Relaxed point defects in LuPdSc (P-62m)

Each is one defect in a periodic cell, named by the atoms that it adds and removes. Nearby atoms may have rearranged, and its site needn't be the most stable one. Unless it was free, the lattice is the bulk crystal's, which may come from another functional.

One interstitial H atom (HLu6Pd6Sc6, net moment 0.7 μB), relaxed in r2SCAN with the lattice free:
19
Lattice="3.5117 6.0076 0 -3.5117 6.0076 0 0 0 9.4079" pbc="T T T"
Sc 1.675 6.012 2.284
Sc 0.91 1.567 2.397
Pd -0.022 4.004 2.357
Pd -0.022 8.02 2.357
Sc 0.91 10.456 2.397
Lu 2.055 3.574 4.701
Lu -0.601 6.012 4.701
Pd 3.487 6.012 4.701
Lu 2.055 8.449 4.701
Sc 0.91 1.567 7.004
Pd -0.022 4.004 7.045
Pd -0.022 8.02 7.045
Sc 0.91 10.456 7.004
Sc 1.675 6.012 7.117
Lu -1.434 2.468 9.405
Pd -3.4 6.012 9.405
Lu -0.678 6.012 9.405
H 1.594 6.012 9.405
Lu -1.434 9.555 9.405
